Relaxed surfaces of Ti15C12S6Ba (P-31m)

Miller indices refer to the conventional cell with roughly a = 5.4 Å, c = 18.2 Å. A slab's termination, or an adsorbate's site, needn't be the most stable one. Unless it was free, the lattice is the bulk crystal's, which may come from another functional.

A (0001) slab with BaC12S4Ti15 beyond the crystal's formula (Ba4C48S22Ti60), relaxed in r2SCAN:
134
Lattice="5.4408 0 0 0 9.4238 0 0 0 51.3897" pbc="T T F"
Ba 5.35 0 8.318
S 1.885 0 10.301
S 4.503 1.743 10.337
S 4.503 7.681 10.337
S 1.839 3.226 10.355
S 1.839 6.197 10.355
Ti 3.636 0 11.947
Ti 0.886 1.597 11.926
Ti 0.886 7.827 11.926
Ti 3.579 3.075 12.034
Ti 1.029 4.712 12.009
Ti 3.579 6.349 12.034
C 0.012 0 13.044
C 2.729 1.574 13.065
C 5.432 3.146 13.065
C 2.715 4.712 13.086
C 5.432 6.278 13.065
C 2.729 7.85 13.065
Ti 1.803 0 14.379
Ti 4.541 1.56 14.387
Ti 1.806 3.128 14.41
Ti 4.552 4.712 14.374
Ti 1.806 6.296 14.41
Ti 4.541 7.864 14.387
C 3.627 0 15.56
C 0.907 1.567 15.562
C 3.627 3.138 15.569
C 0.908 4.712 15.568
C 3.627 6.286 15.569
C 0.907 7.857 15.562
Ti 0.001 0 16.808
Ti 2.723 1.568 16.806
Ti 5.437 3.14 16.805
Ti 2.723 4.712 16.802
Ti 5.437 6.284 16.805
Ti 2.723 7.856 16.806
C 1.813 0 18.04
C 4.534 1.57 18.043
C 1.814 3.141 18.044
C 4.535 4.712 18.044
C 1.814 6.283 18.044
C 4.534 7.853 18.043
Ti 3.626 0 19.23
Ti 0.907 1.572 19.229
Ti 3.628 3.139 19.229
Ti 0.904 4.712 19.227
Ti 3.628 6.284 19.229
Ti 0.907 7.851 19.229
C 0 0 20.527
C 2.72 1.57 20.525
C 5.44 3.141 20.525
C 2.72 4.712 20.528
C 5.44 6.283 20.525
C 2.72 7.853 20.525
Ti 1.808 0 21.656
Ti 4.536 1.566 21.657
Ti 1.816 3.146 21.656
Ti 4.529 4.712 21.656
Ti 1.816 6.278 21.656
Ti 4.536 7.858 21.657
S 3.594 0 23.246
S 0.922 1.599 23.245
S 3.642 3.113 23.246
S 0.874 4.712 23.245
S 3.642 6.311 23.246
S 0.922 7.825 23.245
Ba 0 0 25.695
Ba 2.72 4.712 25.695
S 1.847 0 28.144
S 4.519 1.599 28.144
S 1.798 3.113 28.144
S 4.567 4.712 28.144
S 1.798 6.311 28.144
S 4.519 7.825 28.144
Ti 3.633 0 29.734
Ti 0.905 1.566 29.733
Ti 3.625 3.146 29.734
Ti 0.912 4.712 29.733
Ti 3.625 6.278 29.734
Ti 0.905 7.858 29.733
C 0 0 30.863
C 2.721 1.57 30.865
C 0.001 3.141 30.865
C 2.721 4.712 30.862
C 0.001 6.283 30.865
C 2.721 7.853 30.865
Ti 1.814 0 32.16
Ti 4.534 1.572 32.161
Ti 1.813 3.139 32.161
Ti 4.537 4.712 32.163
Ti 1.813 6.284 32.161
Ti 4.534 7.851 32.161
C 3.628 0 33.349
C 0.907 1.57 33.347
C 3.627 3.141 33.346
C 0.906 4.712 33.345
C 3.627 6.283 33.346
C 0.907 7.853 33.347
Ti 5.44 0 34.582
Ti 2.718 1.568 34.584
Ti 0.004 3.14 34.585
Ti 2.718 4.712 34.588
Ti 0.004 6.284 34.585
Ti 2.718 7.856 34.584
C 1.813 0 35.83
C 4.534 1.567 35.828
C 1.814 3.138 35.82
C 4.533 4.712 35.821
C 1.814 6.286 35.82
C 4.534 7.857 35.828
Ti 3.638 0 37.011
Ti 0.9 1.56 37.003
Ti 3.635 3.128 36.98
Ti 0.888 4.712 37.016
Ti 3.635 6.296 36.98
Ti 0.9 7.864 37.003
C 5.429 0 38.345
C 2.712 1.574 38.324
C 0.008 3.146 38.325
C 2.726 4.712 38.304
C 0.008 6.278 38.325
C 2.712 7.85 38.324
Ti 1.805 0 39.442
Ti 1.862 3.075 39.356
Ti 4.412 4.712 39.38
Ti 1.862 6.349 39.356
Ti 4.554 1.597 39.464
Ti 4.554 7.827 39.464
S 3.602 3.226 41.035
S 3.602 6.197 41.035
S 3.556 0 41.088
S 0.938 1.743 41.052
S 0.938 7.681 41.052
Ba 0.091 0 43.072

A (0001) slab with BaC12S2Ti15 beyond the crystal's formula (Ba4C48S20Ti60), relaxed in r2SCAN:
132
Lattice="5.4408 0 0 0 9.4238 0 0 0 51.3897" pbc="T T F"
Ba 4.757 8.495 8.777
S 2.007 8.882 10.148
S 5.132 5.93 10.197
S 4.542 1.57 10.284
S 1.866 3.313 10.302
Ti 0.856 1.624 11.913
Ti 3.613 0.037 12.006
Ti 3.565 3.096 11.958
Ti 0.952 4.717 11.992
Ti 0.911 7.827 12.032
Ti 3.717 6.331 12.055
C 2.731 1.576 13.02
C 0.024 3.168 13.003
C 2.746 4.744 13.028
C 0.02 9.422 13.02
C 5.419 6.297 13.141
C 2.697 7.861 13.065
Ti 1.799 0.02 14.382
Ti 4.538 1.583 14.391
Ti 1.811 3.151 14.393
Ti 4.54 4.716 14.388
Ti 1.825 6.293 14.399
Ti 4.539 7.875 14.413
C 0.908 1.591 15.548
C 3.628 3.146 15.55
C 3.629 0.021 15.558
C 0.915 4.717 15.562
C 3.627 6.297 15.577
C 0.907 7.871 15.574
Ti 0.002 0.016 16.806
Ti 2.721 1.584 16.802
Ti 0.002 3.154 16.803
Ti 2.724 4.724 16.802
Ti 0.001 6.295 16.805
Ti 2.719 7.869 16.801
C 1.814 0.015 18.039
C 4.535 1.584 18.039
C 1.815 3.154 18.04
C 4.536 4.724 18.04
C 1.815 6.295 18.044
C 4.536 7.867 18.044
Ti 3.626 0.013 19.225
Ti 0.907 1.586 19.226
Ti 3.628 3.152 19.225
Ti 0.907 4.724 19.225
Ti 3.63 6.298 19.226
Ti 0.91 7.865 19.227
C 0.001 0.013 20.526
C 2.721 1.584 20.523
C 0.001 3.153 20.523
C 2.721 4.724 20.526
C 0 6.295 20.524
C 2.721 7.866 20.523
Ti 1.809 0.013 21.654
Ti 4.536 1.578 21.653
Ti 1.816 3.158 21.654
Ti 4.53 4.724 21.653
Ti 1.819 6.29 21.654
Ti 4.538 7.87 21.655
S 3.595 0.013 23.244
S 0.922 1.61 23.245
S 3.644 3.125 23.243
S 0.875 4.724 23.244
S 3.643 6.322 23.245
S 0.924 7.837 23.243
Ba 0 0 25.695
Ba 2.72 4.712 25.695
S 4.517 1.587 28.147
S 1.798 3.102 28.145
S 4.566 4.7 28.146
S 1.797 6.299 28.147
S 4.518 7.814 28.145
S 1.845 9.411 28.146
Ti 0.902 1.554 29.735
Ti 3.622 3.134 29.736
Ti 0.911 4.699 29.736
Ti 3.625 6.266 29.736
Ti 0.904 7.846 29.736
Ti 3.632 9.411 29.736
C 2.72 1.557 30.866
C 0 3.129 30.866
C 2.72 4.7 30.864
C 5.44 6.27 30.867
C 2.719 7.84 30.867
C 5.44 9.411 30.864
Ti 4.531 1.559 32.163
Ti 1.811 3.126 32.163
Ti 4.533 4.7 32.164
Ti 1.813 6.272 32.164
Ti 4.534 7.838 32.163
Ti 1.814 9.41 32.164
C 0.905 1.556 33.345
C 3.626 3.129 33.345
C 0.905 4.7 33.349
C 3.626 6.27 33.35
C 0.906 7.84 33.351
C 3.627 9.408 33.351
Ti 2.722 1.555 34.589
Ti 5.44 3.128 34.585
Ti 2.717 4.7 34.588
Ti 5.439 6.27 34.587
Ti 2.72 7.84 34.587
Ti 5.439 9.408 34.584
C 4.534 1.553 35.816
C 1.814 3.127 35.812
C 4.526 4.707 35.828
C 1.813 6.277 35.84
C 4.533 7.833 35.842
C 1.812 9.402 35.832
Ti 0.902 1.549 36.977
Ti 3.616 3.131 36.991
Ti 0.9 4.707 37.002
Ti 3.63 6.273 36.997
Ti 0.903 7.841 36.999
Ti 3.641 9.403 37.008
C 0.022 3.126 38.249
C 2.744 1.563 38.325
C 5.42 0.002 38.369
C 2.695 4.68 38.361
C 5.417 6.256 38.386
C 2.71 7.848 38.369
Ti 1.724 3.093 39.334
Ti 4.53 1.597 39.357
Ti 4.488 4.706 39.398
Ti 1.876 6.327 39.432
Ti 1.827 9.387 39.383
Ti 4.585 7.799 39.477
S 3.575 6.11 41.087
S 0.898 7.854 41.105
S 3.434 0.541 41.242
S 0.308 3.494 41.192
Ba 0.684 0.929 42.613
